Relaxed structures: P63/mmc AlTi4N3(0001) on P63/mmc Ru(0001)

7 cells of AlTi4N3(0001) on 9 of Ru(0001), with [41-50] along [11-20]; the film is strained by +2.8% and +2.8% in the plane and −1.6% along its normal. The learned potential PET-MAD placed the film on the substrate, for up to three pairs of terminations. DFT then relaxed up to 6 Å on each side of the interface, with the rest of the substrate held and the rest of the film rigid, and the same atoms of each slab alone.

The interface (7 Al, 21 N, 54 Ru and 28 Ti atoms), relaxed in r2SCAN+rVV10:
110
Lattice="8.0975 0 0 -4.0488 7.0126 0 0 0 35.84" pbc="T T F"
Ru 0.001 1.557 6.898
Ru 2.7 1.557 6.898
Ru 5.399 1.557 6.898
Ru -1.349 3.895 6.898
Ru 1.35 3.895 6.898
Ru 4.05 3.895 6.898
Ru -2.698 6.232 6.898
Ru 0.001 6.232 6.898
Ru 2.7 6.232 6.898
Ru 1.35 0.779 8.95
Ru 4.049 0.779 8.95
Ru 6.748 0.779 8.95
Ru 0 3.117 8.95
Ru 2.699 3.117 8.95
Ru 5.399 3.117 8.95
Ru -1.349 5.455 8.95
Ru 1.35 5.455 8.95
Ru 4.049 5.455 8.95
Ru -0.001 1.557 11.102
Ru 2.699 1.557 11.102
Ru 5.398 1.557 11.102
Ru -1.35 3.895 11.102
Ru 1.349 3.895 11.102
Ru 4.048 3.895 11.102
Ru -2.7 6.232 11.102
Ru -0.001 6.232 11.102
Ru 2.699 6.232 11.102
Ru 1.374 0.76 13.265
Ru 4.059 0.764 13.253
Ru 6.773 0.756 13.255
Ru 0.036 3.095 13.264
Ru 2.725 3.111 13.26
Ru 5.43 3.104 13.253
Ru -1.328 5.438 13.265
Ru 1.367 5.441 13.263
Ru 4.081 5.439 13.268
Ru 5.406 1.545 15.338
Ru 2.693 1.557 15.35
Ru -1.318 3.893 15.349
Ru 0.004 1.539 15.353
Ru 1.369 3.896 15.371
Ru 4.083 3.885 15.36
Ru -2.679 6.225 15.37
Ru 0.007 6.233 15.362
Ru 2.721 6.214 15.359
Ru 6.713 0.734 17.44
Ru 5.491 3.073 17.428
Ru 1.34 0.778 17.496
Ru 4.029 0.837 17.452
Ru 0.068 3.074 17.499
Ru 2.729 3.162 17.492
Ru 1.332 5.45 17.501
Ru 4.09 5.412 17.499
Ru -1.312 5.45 17.507
Ti 4.335 0.101 19.736
Ti 7.288 1.256 19.733
Ti 2.018 2.184 19.716
Ti 4.808 3.225 19.731
Ti -0.318 4.195 19.719
Ti 2.578 5.218 19.723
Ti -2.623 6.204 19.72
N 3.744 1.828 20.846
N -1.502 2.875 20.841
N 1.423 3.863 20.846
N 2.031 6.892 20.845
N 0.862 0.854 20.881
N 4.314 4.881 20.876
N -0.903 5.863 20.881
Ti 2.577 0.523 22.033
Ti 5.475 1.523 22.021
Ti 0.266 2.53 22.042
Ti 3.156 3.523 22.04
Ti -2.045 4.532 22.029
Ti 0.855 5.533 22.046
Ti 3.741 6.533 22.035
N 4.32 0.192 23.276
N 7.21 1.198 23.276
N 2.005 2.2 23.279
N 4.893 3.197 23.278
N -0.309 4.198 23.279
N 2.582 5.2 23.277
N -2.621 6.202 23.284
Ti 0.846 0.865 24.497
Ti 3.738 1.867 24.497
Ti -1.468 2.869 24.497
Ti 1.424 3.871 24.497
Ti 4.316 4.872 24.497
Ti -0.889 5.874 24.497
Ti 2.003 6.876 24.497
N 2.583 0.533 25.676
N 5.475 1.535 25.676
N 0.269 2.536 25.676
N 3.161 3.538 25.676
N -2.044 4.54 25.676
N 0.848 5.542 25.676
N 3.74 6.544 25.676
Ti 4.319 0.198 26.797
Ti 7.211 1.199 26.797
Ti 2.005 2.201 26.797
Ti 4.897 3.203 26.797
Ti -0.309 4.205 26.797
Ti 2.583 5.207 26.797
Ti -2.622 6.208 26.797
Al 0.856 0.868 28.993
Al 3.748 1.87 28.993
Al -1.458 2.872 28.993
Al 1.434 3.874 28.993
Al 4.326 4.876 28.993
Al -0.879 5.878 28.993
Al 2.013 6.879 28.993

The strained slab of P63/mmc AlTi4N3(0001) alone (7 Al, 21 N and 28 Ti atoms), relaxed in r2SCAN+rVV10:
56
Lattice="8.0975 0 0 -4.0488 7.0126 0 0 0 22.4" pbc="T T F"
Ti 4.324 0.166 6.584
Ti 7.216 1.168 6.584
Ti 2.011 2.17 6.584
Ti 4.903 3.172 6.584
Ti -0.303 4.173 6.584
Ti 2.589 5.175 6.584
Ti -2.616 6.177 6.584
N 0.856 0.833 7.654
N 3.748 1.835 7.654
N -1.458 2.837 7.654
N 1.434 3.839 7.654
N 4.326 4.84 7.654
N -0.879 5.842 7.655
N 2.012 6.844 7.655
Ti 2.594 0.496 8.855
Ti 5.486 1.498 8.856
Ti 0.281 2.5 8.855
Ti 3.173 3.502 8.855
Ti -2.033 4.503 8.855
Ti 0.859 5.505 8.855
Ti 3.751 6.507 8.855
N 4.329 0.167 10.101
N 7.221 1.169 10.101
N 2.015 2.171 10.101
N 4.907 3.172 10.101
N -0.298 4.174 10.101
N 2.594 5.176 10.101
N -2.612 6.178 10.101
Ti 0.857 0.841 11.309
Ti 3.748 1.843 11.309
Ti -1.457 2.844 11.309
Ti 1.435 3.846 11.309
Ti 4.327 4.848 11.309
Ti -0.879 5.85 11.309
Ti 2.013 6.852 11.309
N 2.594 0.508 12.488
N 5.485 1.51 12.488
N 0.28 2.512 12.488
N 3.172 3.514 12.488
N -2.034 4.516 12.488
N 0.858 5.517 12.488
N 3.75 6.519 12.488
Ti 4.329 0.173 13.609
Ti 7.221 1.175 13.609
Ti 2.016 2.177 13.609
Ti 4.907 3.179 13.609
Ti -0.298 4.18 13.609
Ti 2.594 5.182 13.609
Ti -2.612 6.184 13.609
Al 0.867 0.844 15.805
Al 3.758 1.846 15.805
Al -1.447 2.848 15.805
Al 1.445 3.849 15.805
Al 4.337 4.851 15.805
Al -0.869 5.853 15.805
Al 2.023 6.855 15.805

The interface (7 Al, 21 N, 54 Ru and 28 Ti atoms), relaxed in r2SCAN+rVV10:
110
Lattice="8.0975 0 0 -4.0488 7.0126 0 0 0 35.84" pbc="T T F"
Ru 0.001 1.557 6.99
Ru 2.7 1.557 6.99
Ru 5.399 1.557 6.99
Ru -1.349 3.895 6.99
Ru 1.35 3.895 6.99
Ru 4.05 3.895 6.99
Ru -2.698 6.232 6.99
Ru 0.001 6.232 6.99
Ru 2.7 6.232 6.99
Ru 1.35 0.779 9.042
Ru 4.049 0.779 9.042
Ru 6.748 0.779 9.042
Ru 0 3.117 9.042
Ru 2.699 3.117 9.042
Ru 5.399 3.117 9.042
Ru -1.349 5.455 9.042
Ru 1.35 5.455 9.042
Ru 4.049 5.455 9.042
Ru -0.001 1.557 11.194
Ru 2.699 1.557 11.194
Ru 5.398 1.557 11.194
Ru -1.35 3.895 11.194
Ru 1.349 3.895 11.194
Ru 4.048 3.895 11.194
Ru -2.7 6.232 11.194
Ru -0.001 6.232 11.194
Ru 2.699 6.232 11.194
Ru 2.727 3.096 13.35
Ru 5.433 3.104 13.35
Ru 1.371 0.758 13.355
Ru 4.075 0.77 13.358
Ru 6.767 0.766 13.351
Ru 0.027 3.091 13.35
Ru -1.312 5.434 13.357
Ru 1.376 5.439 13.353
Ru 4.079 5.435 13.351
Ru 1.361 3.881 15.444
Ru 4.069 3.882 15.446
Ru 2.712 6.23 15.441
Ru 0 1.53 15.467
Ru 2.697 1.543 15.454
Ru 5.404 1.571 15.471
Ru -1.31 3.881 15.473
Ru -2.675 6.213 15.452
Ru 0.013 6.24 15.453
Ru 6.709 0.758 17.544
Ru 2.711 3.123 17.515
Ru 5.42 3.154 17.544
Ru 1.386 5.433 17.512
Ru 4.045 5.435 17.514
Ru 1.334 0.741 17.583
Ru 4.049 0.808 17.584
Ru 0.052 3.068 17.55
Ru -1.296 5.431 17.588
Al 2.705 4.675 19.577
Al 0.254 6.309 19.649
Al -0.18 1.277 19.672
Al 2.505 1.714 19.654
Al 5.263 1.839 19.672
Al -1.02 3.858 19.673
Al -2.729 5.968 19.651
Ti 1.523 3.313 21.85
Ti 4.458 4.314 21.843
Ti 2.121 6.349 21.855
Ti 0.993 0.352 21.96
Ti 3.869 1.288 21.964
Ti 6.751 2.325 21.958
Ti -0.809 5.339 21.957
N 5.602 0.98 23.042
N 0.398 2.006 23.042
N 3.273 2.999 22.988
N -1.937 3.998 23.04
N 0.978 5.005 22.988
N 3.863 5.988 22.985
N -1.346 7.003 23.056
Ti 7.327 0.647 24.211
Ti 2.126 1.668 24.22
Ti 5.021 2.672 24.209
Ti -0.17 3.658 24.21
Ti 2.71 4.662 24.176
Ti -2.502 5.656 24.216
Ti 0.404 6.662 24.218
N 0.974 0.326 25.433
N 3.866 1.327 25.433
N -1.34 2.329 25.433
N 1.552 3.331 25.433
N 4.444 4.333 25.433
N -0.762 5.335 25.433
N 2.13 6.337 25.433
Ti 5.599 0.996 26.654
Ti 0.393 1.997 26.654
Ti 3.285 2.999 26.654
Ti -1.921 4.001 26.654
Ti 0.972 5.003 26.654
Ti 3.863 6.005 26.654
Ti -1.342 7.006 26.654
N 7.332 0.661 27.851
N 2.127 1.663 27.851
N 5.019 2.665 27.851
N -0.187 3.667 27.851
N 2.705 4.668 27.851
N -2.5 5.67 27.851
N 0.392 6.672 27.851
Ti 0.97 0.323 28.931
Ti 3.862 1.325 28.931
Ti -1.344 2.327 28.931
Ti 1.548 3.329 28.931
Ti 4.44 4.331 28.931
Ti -0.765 5.332 28.931
Ti 2.127 6.334 28.931

The strained slab of P63/mmc AlTi4N3(0001) alone (7 Al, 21 N and 28 Ti atoms), relaxed in r2SCAN+rVV10:
56
Lattice="8.0975 0 0 -4.0488 7.0126 0 0 0 22.4" pbc="T T F"
Al 7.325 0.66 6.595
Al 2.118 1.662 6.595
Al 5.011 2.664 6.595
Al -0.195 3.666 6.595
Al 2.697 4.667 6.595
Al -2.508 5.669 6.595
Al 0.384 6.67 6.595
Ti 0.976 0.325 8.776
Ti 3.868 1.327 8.776
Ti -1.338 2.329 8.776
Ti 1.554 3.331 8.776
Ti 4.446 4.333 8.776
Ti -0.76 5.334 8.776
Ti 2.132 6.336 8.776
N 5.597 0.998 9.904
N 0.391 2 9.903
N 3.283 3.002 9.903
N -1.922 4.004 9.904
N 0.97 5.005 9.904
N 3.862 6.007 9.903
N -1.344 7.009 9.903
Ti 7.337 0.657 11.098
Ti 2.131 1.659 11.098
Ti 5.023 2.661 11.098
Ti -0.183 3.662 11.098
Ti 2.709 4.664 11.097
Ti -2.496 5.666 11.098
Ti 0.395 6.668 11.098
N 0.972 0.33 12.308
N 3.864 1.332 12.308
N -1.341 2.334 12.308
N 1.55 3.336 12.308
N 4.442 4.338 12.308
N -0.763 5.34 12.308
N 2.129 6.341 12.308
Ti 5.597 1 13.529
Ti 0.392 2.002 13.529
Ti 3.284 3.004 13.529
Ti -1.922 4.006 13.529
Ti 0.97 5.008 13.529
Ti 3.862 6.009 13.529
Ti -1.344 7.011 13.529
N 7.331 0.666 14.726
N 2.125 1.668 14.726
N 5.017 2.67 14.726
N -0.188 3.671 14.726
N 2.704 4.673 14.726
N -2.502 5.675 14.726
N 0.39 6.677 14.726
Ti 0.968 0.328 15.806
Ti 3.86 1.33 15.806
Ti -1.345 2.332 15.806
Ti 1.547 3.334 15.806
Ti 4.439 4.335 15.806
Ti -0.767 5.337 15.806
Ti 2.125 6.339 15.806
